Relaxed structures: Fm-3m ThSe(100) on P63mc CdSe(10-10)

5 cells of ThSe(100) on 3 of CdSe(10-10), with [011] along [1-210]; the film is strained by +3.3% and +0.9% in the plane and −0.6% along its normal. The learned potential PET-MAD placed the film on the substrate, for up to three pairs of terminations. DFT then relaxed up to 6 Å on each side of the interface, with the rest of the substrate held and the rest of the film rigid, and the same atoms of each slab alone.

The interface (36 Cd, 56 Se and 20 Th atoms), relaxed in r2SCAN+rVV10:
112
Lattice="4.3285 0 0 0 21.146 0 0 0 46.08" pbc="T T F"
Se 2.163 4.154 6.949
Se 2.163 11.203 6.949
Se 2.163 18.252 6.949
Cd 2.167 6.535 7.786
Cd 2.167 13.584 7.786
Cd 2.167 20.633 7.786
Cd 0 3.524 8.298
Cd 0 10.572 8.298
Cd 0 17.621 8.298
Se 0.001 0.805 8.417
Se 0.001 7.853 8.417
Se 0.001 14.902 8.417
Se 4.328 4.354 10.851
Cd 0.001 7.003 10.937
Se 4.328 11.402 10.851
Cd 0.001 14.052 10.937
Se 4.328 18.451 10.851
Cd 0.001 21.1 10.937
Se 2.164 0.87 12.129
Cd 2.164 3.523 12.129
Se 2.164 7.919 12.129
Cd 2.164 10.571 12.129
Se 2.164 14.967 12.129
Cd 2.164 17.62 12.129
Cd 2.164 -0.002 14.628
Se 2.164 4.394 14.628
Cd 2.164 7.047 14.628
Se 2.164 11.443 14.628
Cd 2.164 14.096 14.628
Se 2.164 18.492 14.628
Se 0 0.87 15.878
Cd 0 3.523 15.878
Se 0 7.919 15.878
Cd 0 10.571 15.878
Se 0 14.967 15.878
Cd 0 17.62 15.878
Cd 0 -0.002 18.377
Se 0 4.394 18.377
Cd 0 7.047 18.377
Se 0 11.443 18.377
Cd 0 14.096 18.377
Se 0 18.492 18.377
Se 2.164 0.87 19.626
Cd 2.164 3.523 19.626
Se 2.164 7.919 19.626
Cd 2.164 10.571 19.626
Se 2.164 14.967 19.626
Cd 2.164 17.62 19.626
Cd 2.164 -0.002 22.125
Se 2.164 4.394 22.125
Cd 2.164 7.047 22.125
Se 2.164 11.443 22.125
Cd 2.164 14.096 22.125
Se 2.164 18.492 22.125
Cd 4.327 10.459 23.22
Se 0.001 0.857 23.405
Cd 0 3.516 23.372
Se 0.001 7.846 23.43
Se 0.001 15.008 23.356
Cd 4.328 17.681 23.413
Se 0.05 11.312 25.682
Cd 0.034 13.921 25.742
Se 0.032 4.472 25.833
Se 0.07 18.455 25.94
Cd 0.018 21.118 25.908
Cd 0.026 7.137 25.995
Se 2.184 1.003 27.121
Cd 2.215 10.823 27.128
Se 2.201 14.646 27.136
Cd 2.197 3.729 27.181
Cd 2.244 17.384 27.179
Se 2.195 7.674 27.459
Se 0.047 3.702 29.831
Se 0.053 12.118 29.842
Se 0.014 20.628 29.804
Th 2.208 5.822 29.918
Se 0.031 16.448 29.88
Th 2.211 1.596 29.982
Se 0.033 7.864 30.009
Th 2.229 14.283 30.045
Th 2.203 9.89 30.099
Th 2.146 18.599 30.202
Th 0.159 3.625 32.822
Th 0.181 12.098 32.829
Th 0.177 20.512 32.825
Th 0.19 7.893 32.904
Th 0.194 16.282 32.851
Se 2.338 1.507 33.045
Se 2.343 5.748 33.001
Se 2.359 10.005 33.107
Se 2.358 14.188 33.076
Se 2.371 18.38 33.138
Se 0.254 3.574 35.79
Se 0.254 7.803 35.79
Se 0.254 12.032 35.79
Se 0.254 16.261 35.79
Se 0.254 20.491 35.79
Th 2.416 1.458 36.09
Th 2.416 5.688 36.09
Th 2.416 9.917 36.09
Th 2.416 14.146 36.09
Th 2.416 18.375 36.09
Th 0.273 3.519 38.609
Th 0.273 7.748 38.609
Th 0.273 11.977 38.609
Th 0.273 16.207 38.609
Th 0.273 20.436 38.609
Se 2.439 1.407 39.154
Se 2.439 5.636 39.154
Se 2.439 9.866 39.154
Se 2.439 14.095 39.154
Se 2.439 18.324 39.154

The strained slab of Fm-3m ThSe(100) alone (20 Se and 20 Th atoms), relaxed in r2SCAN+rVV10:
40
Lattice="4.3285 0 0 0 21.146 0 0 0 23.04" pbc="T T F"
Se 0.479 3.687 6.813
Se 0.48 7.917 6.812
Se 0.479 12.146 6.813
Se 0.479 16.374 6.812
Se 0.479 20.603 6.812
Th 2.644 1.571 7.387
Th 2.644 5.804 7.387
Th 2.644 10.031 7.387
Th 2.644 14.261 7.387
Th 2.643 18.489 7.386
Th 0.437 3.683 9.917
Th 0.437 7.911 9.916
Th 0.437 12.141 9.916
Th 0.437 16.37 9.916
Th 0.437 20.6 9.916
Se 2.598 1.569 10.259
Se 2.598 5.798 10.259
Se 2.598 10.027 10.259
Se 2.598 14.256 10.259
Se 2.598 18.486 10.259
Se 0.438 3.678 12.91
Se 0.438 7.907 12.91
Se 0.438 12.136 12.91
Se 0.438 16.365 12.91
Se 0.438 20.595 12.91
Th 2.601 1.562 13.21
Th 2.601 5.792 13.21
Th 2.601 10.021 13.21
Th 2.601 14.25 13.21
Th 2.601 18.479 13.21
Th 0.457 3.623 15.729
Th 0.457 7.852 15.729
Th 0.457 12.081 15.729
Th 0.457 16.311 15.729
Th 0.457 20.54 15.729
Se 2.624 1.511 16.273
Se 2.624 5.74 16.273
Se 2.624 9.97 16.273
Se 2.624 14.199 16.273
Se 2.624 18.428 16.273
